Relaxed point defects in GaTe (R3m)

Each is one defect in a periodic cell, named by the atoms that it adds and removes. Nearby atoms may have rearranged, and its site needn't be the most stable one. Unless it was free, the lattice is the bulk crystal's, which may come from another functional.

One interstitial Te atom (Ga24Te25, charge +3, atomic moments summing to 0.6 μB), relaxed in r2SCAN+rVV10:
49
Lattice="-8.1418 2.3503 -8.4601 -2.0355 -8.2262 -8.4601 -10.1773 1.1752 8.4601" pbc="T T T"
Ga -10.123 -5.894 -14.332
Te -8.118 -4.609 -13.162
Te -12.181 -4.695 -13.141
Te -6.092 -3.592 -9.756
Te -14.254 -3.523 -9.752
Te -10.132 -3.493 -9.726
Te -8.075 -0.104 -9.474
Te -4.051 -7.154 -9.413
Ga -16.314 -4.701 -8.57
Ga -12.185 -4.692 -8.544
Ga -8.132 -4.736 -8.46
Ga -14.393 -1.268 -8.386
Ga -8.003 2.279 -8.284
Ga -10.124 -1.284 -8.249
Ga -12.206 -4.557 -6.096
Ga -16.334 -4.507 -6.132
Ga -4.167 -4.796 -6.019
Ga -8.169 -4.721 -6.017
Ga -6.172 -1.256 -6.006
Ga -14.257 -1.135 -5.94
Ga -10.159 -1.194 -5.839
Te -14.271 -3.517 -4.794
Te -8.202 -7.022 -4.687
Te -10.18 -3.578 -4.7
Te -6.118 -3.576 -4.738
Te -12.233 -0.015 -4.66
Te -8.079 -0.029 -4.654
Te -16.311 0.055 -4.741
Te -2.066 -1.126 -2.948
Te -12.201 -2.407 -1.406
Te -14.324 1.193 -1.389
Te -10.073 1.229 -1.401
Te -10.246 -5.897 -1.295
Te -8.149 -2.378 -1.292
Te -6.028 1.141 -1.273
Te -4.072 -2.417 -0.948
Ga -12.185 0.031 -0.371
Ga -10.197 -3.537 -0.057
Ga -8.116 -0.007 -0.081
Ga -14.192 -3.398 -0.026
Ga -16.124 -0.136 0.027
Ga -4.174 -0.026 0.217
Ga -12.254 0.113 2.013
Ga -10.109 -3.503 2.394
Ga -8.052 -0.016 2.365
Ga -4.106 0.007 2.627
Te -12.272 -2.201 3.41
Te -10.221 1.2 3.373
Te -14.251 1.274 3.374

One interstitial Te atom (Ga24Te25, charge -3, atomic moments summing to 0.6 μB), loosely relaxed in r2SCAN+rVV10:
49
Lattice="-8.1418 2.3503 -8.4601 -2.0355 -8.2262 -8.4601 -10.1773 1.1752 8.4601" pbc="T T T"
Ga -9.984 -5.796 -14.654
Te -12.028 -4.602 -13.388
Te -14.323 -3.751 -10.107
Te -6.153 -3.546 -9.758
Te -3.981 -6.912 -9.706
Te -7.954 0.017 -9.732
Te -10.212 -3.428 -9.645
Ga -16.389 -4.81 -8.736
Ga -10.233 -0.961 -8.569
Ga -8.177 -4.698 -8.491
Ga -12.399 -4.514 -8.499
Ga -15.607 -2.087 -8.15
Te -13.334 -0.844 -7.693
Ga -15.972 -4.556 -6.289
Ga -8.051 -4.612 -6.087
Ga -3.956 -4.58 -6.102
Ga -12.267 -4.503 -6.065
Ga -5.916 -1.111 -6.114
Ga -10.117 -0.967 -6.11
Ga -13.968 -1.048 -5.277
Te -8.031 -7.027 -4.942
Te -18.117 -3.51 -4.95
Te -10.122 -3.39 -4.923
Te -7.952 0.105 -4.906
Te -6.005 -3.452 -4.808
Te -16.293 0.073 -4.68
Te -14.151 -3.522 -4.443
Te -11.832 0.269 -4.413
Te -3.457 -1.995 -1.924
Te -10.232 -5.765 -1.57
Te -8.23 -2.298 -1.563
Te -14.187 0.996 -1.492
Te -12.249 -2.221 -1.348
Te -6.039 1.148 -1.227
Te -10.011 1.282 -1.147
Ga -12.093 -6.989 -0.153
Ga -10.183 -3.453 -0.244
Ga -14.216 -3.405 -0.052
Ga -8.053 -0.157 -0.069
Ga -3.93 -0.136 -0.146
Ga -16.146 -0.019 -0.069
Ga -12.133 0.112 -0.082
Ga -9.892 -3.584 2.177
Ga -8.042 -0.028 2.344
Ga -3.9 -0.032 2.326
Ga -12.129 0.06 2.344
Te -12.006 -2.334 3.502
Te -10.073 1.265 3.523
Te -14.113 1.262 3.611

One interstitial Te atom (Ga24Te25, charge -5, atomic moments summing to 0.6 μB), loosely relaxed in r2SCAN+rVV10:
49
Lattice="-8.1418 2.3503 -8.4601 -2.0355 -8.2262 -8.4601 -10.1773 1.1752 8.4601" pbc="T T T"
Ga -10.038 -5.851 -14.512
Te -12.154 -4.652 -13.416
Te -14.177 -4.189 -10.482
Te -10.004 -3.641 -10.05
Te -6.055 -3.503 -9.746
Te -3.95 -6.931 -9.634
Ga -9.988 -1.107 -8.844
Ga -12.265 -4.259 -8.694
Ga -8.111 -4.73 -8.59
Ga -15.961 -4.122 -8.572
Ga -20.219 -4.641 -8.457
Te -12.778 -1.657 -7.996
Ga -15.392 -1.762 -7.8
Ga -12.261 -4.553 -6.251
Ga -10.38 -0.824 -6.347
Ga -16.147 -4.644 -6.193
Ga -8.182 -4.571 -6.18
Ga -4.043 -4.58 -6.072
Ga -6.15 -1.129 -6.059
Ga -14.322 -1.026 -5.695
Te -8.14 -6.959 -4.977
Te -10.2 -3.303 -5.048
Te -18.169 -3.458 -4.865
Te -1.945 -3.5 -4.887
Te -4.052 0.053 -4.904
Te -6.133 -3.493 -4.813
Te -8.083 0.086 -4.758
Te -14.196 -3.564 -4.656
Te -16.486 0.163 -4.423
Te -12.268 0.212 -4.439
Te -3.306 -1.913 -2.026
Te -7.985 -2.384 -1.358
Te -17.967 1.358 -1.358
Te -10.114 -5.744 -1.304
Te -12.183 -2.214 -1.272
Te -5.994 1.059 -1.169
Te -14.191 1.223 -1.155
Te -9.952 1.18 -1.196
Ga -10.091 -3.376 -0.116
Ga -3.873 -0.25 -0.112
Ga -12.081 0.145 -0.056
Ga -14.167 -3.411 -0.01
Ga -8.075 -0.159 0.015
Ga -16.156 0.016 0.001
Ga -9.936 -3.454 2.334
Ga -4.045 -0.107 2.35
Ga -8.159 -0.075 2.44
Ga -12.15 0.062 2.365
Te -10.128 1.299 3.571

Ga in place of one Te atom (Ga25Te23, charge +1), loosely relaxed in r2SCAN+rVV10:
48
Lattice="-8.1418 2.3503 -8.4601 -2.0355 -8.2262 -8.4601 -10.1773 1.1752 8.4601" pbc="T T T"
Ga -10.205 -5.864 -14.634
Te -12.199 -4.715 -13.255
Te -8.174 -4.794 -13.229
Te -4.232 -7.03 -9.75
Te -14.107 -3.481 -9.777
Te -10.149 -3.526 -9.707
Te -6.084 -3.491 -9.713
Te -8.207 -0.02 -9.719
Ga -16.17 -4.485 -8.561
Ga -4.078 -4.712 -8.454
Ga -12.157 -4.711 -8.434
Ga -8.112 -4.689 -8.446
Ga -10.189 -1.207 -8.408
Ga -16.277 -4.661 -6.098
Ga -6.12 -1.166 -6.057
Ga -12.199 -4.724 -6
Ga -8.138 -4.694 -6.007
Ga -4.104 -4.717 -6.024
Ga -14.223 -1.188 -6.03
Ga -10.196 -1.203 -5.975
Te -2.034 -3.553 -4.8
Te -14.244 -3.533 -4.783
Te -6.106 -3.496 -4.765
Te -16.265 -0.017 -4.76
Te -8.15 0.036 -4.834
Te -4.073 0.029 -4.848
Te -8.17 -7.025 -4.718
Te -10.176 -3.564 -4.709
Te -12.227 -0.019 -4.727
Te -14.271 1.237 -1.285
Te -10.18 1.166 -1.254
Te -12.148 -2.457 -1.209
Te -8.122 -2.358 -1.247
Te -4.032 -2.316 -1.242
Te -6.143 1.172 -1.23
Ga -10.232 -6.078 -1.062
Ga -12.315 -6.97 -0.191
Ga -6.045 -3.499 -0.011
Ga -16.3 0.048 -0.024
Ga -12.21 0.024 -0.009
Ga -8.159 0.017 0.043
Ga -10.053 -3.51 0.111
Ga -4.136 0.001 0.061
Ga -12.215 -0.021 2.43
Ga -8.148 -0.003 2.477
Ga -4.1 -0.013 2.495
Ga -10.154 -3.618 2.561
Te -10.192 1.155 3.717

Ga in place of one Te atom (Ga25Te23, charge -1), relaxed in r2SCAN+rVV10:
48
Lattice="-8.1418 2.3503 -8.4601 -2.0355 -8.2262 -8.4601 -10.1773 1.1752 8.4601" pbc="T T T"
Ga -10.137 -5.853 -14.304
Te -12.284 -4.695 -13.238
Te -10.161 -3.538 -9.802
Te -6.097 -3.522 -9.757
Te -4.046 -7.065 -9.712
Te -14.276 -3.532 -9.714
Te -8.144 0.03 -9.715
Ga -12.204 -4.692 -8.515
Ga -8.132 -4.7 -8.507
Ga -10.167 -1.197 -8.512
Ga -14.273 -1.192 -8.45
Ga -16.259 -4.721 -8.315
Ga -8.16 2.334 -8.308
Ga -12.2 -4.696 -6.086
Ga -8.122 -4.684 -6.078
Ga -10.174 -1.207 -6.081
Ga -4.054 -4.705 -6.038
Ga -14.274 -1.191 -6.019
Ga -6.103 -1.157 -6.048
Ga -16.325 -4.669 -5.851
Ga -18.316 -3.519 -5.207
Te -8.154 -7.019 -4.824
Te -14.175 -3.532 -4.764
Te -10.166 -3.549 -4.819
Te -6.105 -3.516 -4.812
Te -2.069 -3.485 -4.754
Te -8.176 -0.064 -4.783
Te -12.205 0.003 -4.837
Te -4.062 -0.036 -4.763
Te -16.248 0.08 -4.768
Te -4.098 -2.365 -1.257
Te -14.25 1.204 -1.267
Te -10.194 1.168 -1.282
Te -6.104 1.199 -1.349
Te -12.184 -2.368 -1.249
Te -8.174 -2.372 -1.236
Te -10.179 -5.875 -1.129
Ga -8.124 0.004 -0.062
Ga -14.235 -3.531 -0.017
Ga -16.278 0.012 -0.029
Ga -12.235 -0.012 -0.022
Ga -4.081 0.012 -0.048
Ga -10.18 -3.513 0.17
Ga -12.241 -0.01 2.402
Ga -8.124 0.019 2.366
Ga -4.093 0.017 2.383
Ga -10.175 -3.569 2.638
Te -10.176 1.176 3.608

Ga in place of one Te atom (Ga25Te23, charge -3), loosely relaxed in r2SCAN+rVV10:
48
Lattice="-8.1418 2.3503 -8.4601 -2.0355 -8.2262 -8.4601 -10.1773 1.1752 8.4601" pbc="T T T"
Ga -10.116 -5.854 -14.692
Te -12.175 -4.721 -13.266
Te -8.144 -4.702 -13.215
Te -4.051 -7.065 -9.658
Te -8.133 -0.014 -9.695
Te -6.133 -3.56 -9.648
Te -14.249 -3.541 -9.612
Te -10.19 -3.548 -9.61
Ga -16.717 -4.484 -8.661
Ga -6.109 -1.178 -8.455
Ga -8.142 -4.711 -8.366
Ga -14.261 -1.181 -8.424
Ga -10.149 -1.135 -8.445
Ga -12.244 -4.696 -8.349
Ga -16.327 -4.669 -6.202
Ga -4.048 -4.703 -6.018
Ga -14.244 -1.167 -5.996
Ga -6.107 -1.172 -6.021
Ga -10.158 -1.134 -6.023
Ga -12.219 -4.696 -5.919
Ga -8.148 -4.706 -5.932
Te -14.296 -3.521 -4.756
Te -16.308 -0.026 -4.764
Te -8.121 0.044 -4.779
Te -4.079 0.031 -4.793
Te -8.119 -7.052 -4.658
Te -10.173 -3.466 -4.71
Te -6.087 -3.521 -4.738
Te -2.023 -3.545 -4.746
Te -12.2 0.018 -4.744
Ga -10.143 -5.863 -1.929
Te -12.217 -2.36 -1.226
Te -4.084 -2.344 -1.224
Te -14.237 1.164 -1.18
Te -6.139 1.18 -1.167
Te -8.176 -2.337 -1.131
Te -10.188 1.174 -1.138
Ga -11.738 -6.82 -0.238
Ga -10.204 -4.031 -0.191
Ga -14.22 -3.545 0.008
Ga -4.035 0.013 0.025
Ga -12.25 -0.055 0.058
Ga -8.146 -0.017 0.116
Ga -10.197 -3.571 2.272
Ga -4.074 0.015 2.449
Ga -12.204 -0.012 2.481
Ga -8.142 0.014 2.549
Te -10.195 1.178 3.812

Ga in place of one Te atom (Ga25Te23, charge -2, atomic moments summing to 0.5 μB), relaxed in r2SCAN+rVV10:
48
Lattice="-8.1418 2.3503 -8.4601 -2.0355 -8.2262 -8.4601 -10.1773 1.1752 8.4601" pbc="T T T"
Ga -10.154 -5.876 -14.687
Te -12.168 -4.718 -13.254
Te -8.141 -4.705 -13.315
Te -4.129 -7.057 -9.697
Te -14.187 -3.53 -9.666
Te -6.132 -3.547 -9.665
Te -8.176 -0.07 -9.704
Te -10.177 -3.551 -9.642
Ga -16.483 -4.6 -8.654
Ga -4.061 -4.715 -8.454
Ga -6.104 -1.177 -8.459
Ga -12.209 -4.703 -8.374
Ga -8.137 -4.696 -8.374
Ga -14.256 -1.181 -8.44
Ga -10.173 -1.191 -8.41
Ga -16.289 -4.704 -6.192
Ga -4.06 -4.711 -6.024
Ga -14.246 -1.172 -6.01
Ga -10.163 -1.174 -5.987
Ga -6.097 -1.179 -6.029
Ga -12.206 -4.691 -5.949
Ga -8.137 -4.69 -5.944
Te -14.282 -3.527 -4.769
Te -2.022 -3.546 -4.773
Te -16.305 -0.027 -4.771
Te -12.206 0.015 -4.75
Te -8.123 0.035 -4.796
Te -4.089 0.028 -4.77
Te -8.135 -7.037 -4.685
Te -10.17 -3.514 -4.678
Te -6.079 -3.517 -4.732
Ga -10.163 -5.863 -1.368
Te -12.242 -2.318 -1.234
Te -8.118 -2.283 -1.202
Te -4.063 -2.346 -1.21
Te -14.234 1.137 -1.232
Te -10.191 1.172 -1.169
Te -6.133 1.199 -1.185
Ga -12.003 -6.957 -0.235
Ga -10.181 -3.745 -0.202
Ga -4.08 0.013 0.041
Ga -12.243 -0.015 0.058
Ga -8.14 0.013 0.089
Ga -10.184 -3.542 2.27
Ga -12.226 -0.004 2.48
Ga -8.136 0.004 2.514
Ga -4.069 0.019 2.465
Te -10.183 1.179 3.765

Te in place of one Ga atom (Ga23Te25, charge +1), relaxed in r2SCAN+rVV10:
48
Lattice="-8.1418 2.3503 -8.4601 -2.0355 -8.2262 -8.4601 -10.1773 1.1752 8.4601" pbc="T T T"
Ga -10.141 -5.871 -14.557
Te -12.194 -4.724 -13.35
Te -8.139 -4.696 -13.311
Te -4.494 -6.724 -9.837
Te -6.145 -3.506 -9.761
Te -10.223 -3.616 -9.69
Te -14.178 -3.544 -9.687
Te -8.051 -0.467 -9.747
Ga -12.2 -4.777 -8.377
Ga -16.161 -4.748 -8.397
Ga -8.134 -4.7 -8.442
Ga -4.131 -4.589 -8.393
Ga -10.232 -1.273 -8.446
Ga -6.009 -1.268 -8.339
Ga -14.234 -1.154 -6.059
Ga -16.223 -4.715 -5.981
Ga -12.206 -4.727 -5.952
Ga -8.122 -4.694 -6.008
Ga -4.095 -4.646 -5.977
Ga -10.206 -1.2 -6.031
Ga -6.052 -1.239 -5.926
Te -8.141 0.025 -4.861
Te -8.127 -7.047 -4.753
Te -14.227 -3.476 -4.752
Te -16.254 -0.002 -4.755
Te -12.211 0.009 -4.776
Te -10.164 -3.521 -4.742
Te -2.028 -3.527 -4.737
Te -4.061 0.007 -4.698
Te -6.12 -3.558 -4.647
Te -9.866 -5.727 -1.306
Te -8.124 -2.277 -1.263
Te -4.037 -2.338 -1.29
Te -12.24 -2.349 -1.234
Te -14.254 1.154 -1.222
Te -10.231 1.158 -1.248
Te -6.234 1.19 -1.249
Ga -6.085 -3.505 -0.029
Ga -10.148 -3.425 0.025
Ga -12.219 -0.012 0.046
Ga -4.188 0.012 -0.026
Ga -8.212 0.04 0.063
Ga -10.159 -3.475 2.446
Ga -4.11 -0.017 2.396
Ga -12.205 0.009 2.485
Ga -8.158 0.012 2.489
Te -10.181 1.163 3.795
Te -10.224 1.164 8.055

Te in place of one Ga atom (Ga23Te25, charge -1), loosely relaxed in r2SCAN+rVV10:
48
Lattice="-8.1418 2.3503 -8.4601 -2.0355 -8.2262 -8.4601 -10.1773 1.1752 8.4601" pbc="T T T"
Ga -9.942 -5.841 -13.842
Te -12.259 -4.678 -13.097
Te -7.902 -4.571 -12.859
Te -4.478 -6.805 -10.262
Te -8.173 -0.029 -9.984
Te -14.353 -3.522 -9.66
Te -10.244 -3.527 -9.747
Te -6.102 -3.397 -9.672
Ga -4.137 -4.831 -8.577
Ga -8.147 -4.673 -8.556
Ga -10.056 -1.103 -8.587
Ga -12.243 -4.703 -8.482
Ga -6.29 -1.038 -8.531
Ga -16.294 -4.732 -8.275
Te -2.239 -7.501 -7.781
Ga -4.036 -4.8 -6.144
Ga -12.177 -4.678 -6.063
Ga -8.109 -4.675 -6.133
Ga -14.238 -1.105 -6.075
Ga -10.101 -1.123 -6.137
Ga -6.125 -1.144 -6.11
Ga -16.227 -4.676 -5.846
Te -8.073 -7.032 -4.895
Te -6.071 -3.519 -4.886
Te -12.155 0.054 -4.89
Te -2.066 -3.561 -4.809
Te -10.126 -3.494 -4.848
Te -14.136 -3.428 -4.781
Te -4.102 -0.044 -4.759
Te -16.206 0.071 -4.72
Te -8.11 -0.109 -4.629
Te -4.065 -2.359 -1.293
Te -6.205 1.15 -1.254
Te -12.193 -2.38 -1.165
Te -8.178 -2.358 -1.241
Te -14.265 1.214 -1.172
Te -10.245 1.16 -1.243
Te -10.26 -5.955 -1.054
Ga -3.983 0.083 -0.188
Ga -6.101 -3.483 -0.025
Ga -8.205 -0.001 0.01
Ga -10.144 -3.542 0.107
Ga -12.249 -0.016 0.051
Ga -3.96 0.039 2.276
Ga -8.145 0.023 2.425
Ga -10.113 -3.532 2.549
Ga -12.194 0.005 2.471
Te -10.153 1.223 3.705

Te in place of one Ga atom (Ga23Te25, charge -3), loosely relaxed in r2SCAN+rVV10:
48
Lattice="-8.1418 2.3503 -8.4601 -2.0355 -8.2262 -8.4601 -10.1773 1.1752 8.4601" pbc="T T T"
Ga -10.129 -5.712 -13.877
Te -12.36 -4.656 -12.91
Te -7.961 -4.63 -12.813
Te -4.525 -6.864 -10.3
Te -8.182 -0.117 -10.023
Te -10.182 -3.597 -9.685
Te -14.18 -3.571 -9.577
Te -6.03 -3.515 -9.572
Ga -10.065 -1.138 -8.602
Ga -6.297 -1.111 -8.572
Ga -4.017 -5.084 -8.479
Ga -8.092 -4.719 -8.482
Ga -16.448 -4.617 -8.542
Ga -12.165 -4.78 -8.417
Ga -10.122 -1.109 -6.157
Ga -6.203 -1.12 -6.151
Ga -4.096 -4.854 -6.055
Ga -8.143 -4.686 -6.057
Ga -16.427 -4.62 -6.071
Ga -14.239 -1.117 -6.103
Ga -12.189 -4.739 -6.013
Te -8.06 -7.068 -4.851
Te -14.256 -3.493 -4.903
Te -6.102 -3.478 -4.854
Te -12.171 0.019 -4.872
Te -4.146 0.007 -4.904
Te -2.061 -3.595 -4.842
Te -10.173 -3.449 -4.836
Te -16.218 0.018 -4.722
Te -8.161 -0.035 -4.67
Te -9.623 -5.644 -1.881
Te -4.069 -2.375 -1.291
Te -10.217 1.098 -1.196
Te -14.264 1.16 -1.173
Te -12.215 -2.489 -1.111
Te -8.255 -2.369 -1.094
Te -6.178 1.102 -1.138
Ga -3.912 0.041 -0.137
Ga -6.136 -3.487 -0.049
Ga -12.253 -0.089 0.048
Ga -10.414 -4.101 0.104
Ga -8.19 -0.054 0.094
Te -12.098 -6.373 0.622
Ga -3.918 0.037 2.331
Ga -10.094 -3.638 2.505
Ga -12.196 -0.014 2.46
Ga -8.176 0.023 2.501
Te -10.203 1.189 3.801

Te in place of one Ga atom (Ga23Te25, charge -5), loosely relaxed in r2SCAN+rVV10:
48
Lattice="-8.1418 2.3503 -8.4601 -2.0355 -8.2262 -8.4601 -10.1773 1.1752 8.4601" pbc="T T T"
Ga -10.152 -5.652 -13.685
Te -12.371 -4.569 -12.788
Te -7.902 -4.601 -12.775
Te -4.452 -6.873 -10.335
Te -8.118 -0.157 -9.996
Te -10.163 -3.608 -9.681
Te -14.261 -3.611 -9.592
Te -6.043 -3.538 -9.56
Ga -10.05 -1.149 -8.59
Ga -12.189 -4.777 -8.455
Ga -8.085 -4.771 -8.463
Ga -16.471 -4.67 -8.507
Ga -6.277 -1.15 -8.485
Ga -4.526 -5.317 -8.207
Te -2.202 -7.688 -7.709
Ga -5.806 -7.107 -6.648
Ga -14.057 -1.081 -6.145
Ga -6.199 -1.117 -6.07
Ga -10.217 -1.027 -6.136
Ga -12.157 -4.704 -6.049
Ga -8.141 -4.722 -6.047
Ga -16.407 -4.64 -6.048
Ga -3.9 -4.725 -5.913
Te -8.018 -7.092 -4.9
Te -14.248 -3.494 -4.938
Te -10.164 -3.421 -4.857
Te -16.174 0.01 -4.895
Te -4.1 0 -4.874
Te -6.104 -3.491 -4.836
Te -12.164 0.062 -4.801
Te -1.864 -3.464 -4.668
Te -8.184 -0.021 -4.625
Te -9.72 -5.681 -1.765
Te -4.022 -2.592 -1.507
Te -10.222 1.091 -1.224
Te -6.114 1.117 -1.239
Te -12.352 -2.579 -1.076
Te -8.238 -2.409 -1.108
Te -14.247 1.093 -1.125
Ga -3.859 -0.194 -0.269
Ga -6.098 -3.489 -0.092
Ga -12.203 -0.214 0.035
Ga -8.119 -0.063 -0.026
Ga -10.849 -4.365 0.213
Ga -10.106 -3.638 2.448
Ga -12.131 -0.002 2.446
Ga -8.099 0.063 2.381
Te -10.126 1.209 3.751

Te in place of one Ga atom (Ga23Te25, charge -2, atomic moments summing to 0.6 μB), relaxed in r2SCAN+rVV10:
48
Lattice="-8.1418 2.3503 -8.4601 -2.0355 -8.2262 -8.4601 -10.1773 1.1752 8.4601" pbc="T T T"
Ga -10.083 -5.8 -13.868
Te -12.315 -4.633 -12.936
Te -7.952 -4.6 -12.883
Te -4.49 -6.799 -10.29
Te -8.158 -0.113 -10.048
Te -10.203 -3.524 -9.708
Te -14.266 -3.518 -9.623
Te -6.065 -3.43 -9.614
Ga -10.026 -1.089 -8.563
Ga -4.082 -4.921 -8.526
Ga -12.197 -4.71 -8.461
Ga -8.122 -4.668 -8.506
Ga -6.288 -1.045 -8.536
Ga -16.362 -4.649 -8.403
Te -2.306 -7.671 -7.825
Ga -4.064 -4.845 -6.095
Ga -8.131 -4.664 -6.079
Ga -14.233 -1.091 -6.078
Ga -10.085 -1.102 -6.11
Ga -6.173 -1.112 -6.111
Ga -12.181 -4.689 -6.048
Ga -16.31 -4.645 -5.963
Te -6.082 -3.483 -4.871
Te -12.156 0.059 -4.875
Te -8.086 -7.029 -4.848
Te -2.062 -3.564 -4.848
Te -10.158 -3.47 -4.82
Te -14.193 -3.446 -4.84
Te -4.112 -0.009 -4.829
Te -16.237 0.04 -4.744
Te -8.125 -0.083 -4.585
Te -10.061 -5.838 -1.395
Te -8.166 -2.327 -1.204
Te -4.032 -2.322 -1.247
Te -14.264 1.213 -1.176
Te -10.221 1.152 -1.224
Te -6.174 1.16 -1.192
Te -12.203 -2.404 -1.148
Ga -3.906 0.115 -0.12
Ga -10.15 -3.647 0.043
Ga -6.086 -3.467 -0.022
Ga -12.249 -0.023 0.032
Ga -8.18 0.009 0.047
Ga -3.921 0.087 2.348
Ga -12.199 0.005 2.445
Ga -10.134 -3.591 2.491
Ga -8.15 0.026 2.459
Te -10.178 1.212 3.723

Te in place of one Ga atom (Ga23Te25, charge -4, atomic moments summing to 0.6 μB), loosely relaxed in r2SCAN+rVV10:
48
Lattice="-8.1418 2.3503 -8.4601 -2.0355 -8.2262 -8.4601 -10.1773 1.1752 8.4601" pbc="T T T"
Te -10.196 -5.39 -16.196
Ga -10.108 -5.689 -13.725
Te -7.897 -4.607 -12.778
Te -12.272 -4.581 -12.72
Te -4.469 -6.856 -10.309
Te -8.149 -0.145 -10.054
Te -14.217 -3.577 -9.601
Te -10.15 -3.608 -9.646
Te -6.064 -3.506 -9.552
Ga -10.068 -1.12 -8.633
Ga -16.438 -4.633 -8.538
Ga -6.303 -1.099 -8.524
Ga -4.152 -5.08 -8.438
Ga -12.181 -4.777 -8.448
Ga -8.09 -4.765 -8.438
Ga -14.143 -1.045 -6.182
Ga -10.139 -1.033 -6.182
Ga -16.405 -4.602 -6.073
Ga -6.203 -1.097 -6.106
Ga -4.063 -4.883 -5.994
Ga -12.182 -4.712 -6.048
Ga -8.152 -4.723 -6.022
Te -6.109 -3.48 -4.855
Te -14.231 -3.437 -4.947
Te -10.181 -3.402 -4.871
Te -4.117 0.03 -4.89
Te -12.145 0.162 -4.917
Te -8.101 -7.064 -4.777
Te -2.019 -3.554 -4.804
Te -16.197 0.024 -4.831
Te -8.176 -0.04 -4.622
Te -9.704 -5.68 -1.82
Te -4.033 -2.521 -1.493
Te -10.213 1.084 -1.204
Te -6.168 1.132 -1.216
Te -12.262 -2.544 -1.072
Te -8.262 -2.378 -1.096
Te -14.267 1.13 -1.148
Ga -3.915 -0.076 -0.237
Ga -6.104 -3.456 -0.128
Ga -12.238 -0.13 0.049
Ga -8.139 -0.056 0.041
Ga -10.693 -4.358 0.209
Ga -3.837 0.275 2.251
Ga -8.14 0.068 2.447
Ga -10.107 -3.637 2.483
Ga -12.185 -0.01 2.454
Te -10.192 1.207 3.761

One interstitial Ga atom (Ga65Te64, charge +1), relaxed in r2SCAN+rVV10:
129
Lattice="-16.2837 0 0 -8.1418 -14.1021 0 -8.1418 -4.7007 16.9203" pbc="T T T"
Ga -22.384 -10.586 0.025
Ga -18.317 -10.586 0.021
Ga -14.248 -10.588 0.024
Ga -20.354 -7.065 0.025
Ga -16.28 -7.063 0.024
Ga -12.207 -7.064 0.032
Ga -8.14 -7.06 0.031
Ga -10.173 -3.539 0.033
Ga -12.203 -0.008 0.026
Ga -8.145 -0.007 0.026
Ga -24.385 -14.09 0.056
Ga -12.246 -14.094 0.053
Ga -10.17 -10.49 0.067
Ga -18.316 -3.572 0.057
Ga -14.153 -3.58 0.072
Ga -6.18 -3.575 0.062
Ga -18.315 -10.583 2.447
Ga -24.407 -14.11 2.478
Ga -20.349 -14.106 2.454
Ga -16.283 -14.11 2.454
Ga -12.221 -14.109 2.475
Ga -22.386 -10.583 2.453
Ga -14.247 -10.585 2.452
Ga -10.173 -10.57 2.487
Ga -20.349 -7.056 2.453
Ga -16.281 -7.057 2.453
Ga -12.209 -7.065 2.461
Ga -8.135 -7.063 2.459
Ga -18.314 -3.547 2.479
Ga -14.222 -3.544 2.494
Ga -10.17 -3.532 2.461
Ga -6.117 -3.542 2.484
Te -22.377 -12.927 3.721
Te -18.314 -12.929 3.708
Te -14.253 -12.93 3.718
Te -10.172 -12.936 3.705
Te -20.35 -9.406 3.705
Te -16.281 -9.406 3.705
Te -12.218 -9.41 3.724
Te -8.13 -9.407 3.726
Te -18.314 -5.893 3.725
Te -14.244 -5.899 3.726
Te -10.171 -5.885 3.71
Te -6.101 -5.894 3.723
Te -16.274 -2.364 3.714
Te -8.143 -2.351 3.724
Te -4.069 -2.362 3.711
Te -12.192 -2.346 3.726
Te -18.317 -15.258 7.144
Te -10.174 -8.252 7.128
Te -22.378 -8.224 7.143
Te -14.258 -8.218 7.147
Te -12.24 -4.669 7.135
Te -8.106 -4.675 7.126
Te -26.456 -15.269 7.163
Te -22.398 -15.259 7.164
Te -14.234 -15.268 7.154
Te -24.424 -11.756 7.153
Te -12.209 -11.757 7.156
Te -20.352 -11.744 7.17
Te -16.277 -11.744 7.169
Te -18.318 -8.218 7.171
Te -20.343 -4.689 7.157
Te -16.29 -4.686 7.163
Ga -10.172 -5.866 8.281
Ga -20.352 -16.428 8.401
Ga -22.389 -12.915 8.43
Ga -18.314 -12.92 8.426
Ga -14.243 -12.925 8.425
Ga -10.173 -12.923 8.425
Ga -20.353 -9.395 8.427
Ga -16.281 -9.394 8.428
Ga -12.224 -9.402 8.392
Ga -8.129 -9.403 8.394
Ga -18.316 -5.869 8.43
Ga -14.254 -5.872 8.403
Ga -6.092 -5.877 8.396
Ga -16.283 -2.341 8.429
Ga -8.139 -2.331 8.394
Ga -4.064 -2.344 8.424
Ga -10.183 -5.859 10.688
Ga -28.493 -16.444 10.849
Ga -20.346 -16.387 10.827
Ga -16.288 -16.38 10.82
Ga -24.367 -9.419 10.819
Ga -12.272 -9.418 10.817
Ga -22.339 -5.904 10.822
Ga -14.288 -5.898 10.829
Ga -24.421 -16.443 10.855
Ga -26.46 -12.918 10.851
Ga -22.383 -12.917 10.857
Ga -18.316 -12.909 10.853
Ga -14.249 -12.913 10.851
Ga -20.344 -9.395 10.853
Ga -16.287 -9.394 10.854
Ga -18.312 -5.871 10.856
Te -10.177 -8.217 11.992
Te -12.208 -4.689 12.022
Te -8.141 -4.689 12.004
Te -26.459 -15.268 12.114
Te -22.383 -15.27 12.121
Te -18.316 -15.261 12.124
Te -14.247 -15.267 12.112
Te -24.424 -11.739 12.115
Te -20.35 -11.739 12.12
Te -16.282 -11.74 12.118
Te -12.21 -11.737 12.115
Te -22.384 -8.22 12.123
Te -18.315 -8.218 12.121
Te -14.25 -8.218 12.128
Te -20.354 -4.694 12.113
Te -16.275 -4.692 12.119
Ga -10.147 -5.887 13.967
Te -30.523 -17.636 15.668
Te -26.459 -17.635 15.675
Te -22.392 -17.637 15.667
Te -28.496 -14.111 15.675
Te -24.421 -14.11 15.676
Te -20.356 -14.107 15.675
Te -16.275 -14.103 15.677
Te -26.46 -10.585 15.672
Te -22.383 -10.59 15.678
Te -18.317 -10.587 15.685
Te -14.248 -10.587 15.679
Te -20.339 -7.059 15.678
Te -16.291 -7.057 15.68
Te -12.246 -7.082 15.749
Te -18.315 -17.582 15.767
Te -24.373 -7.086 15.767
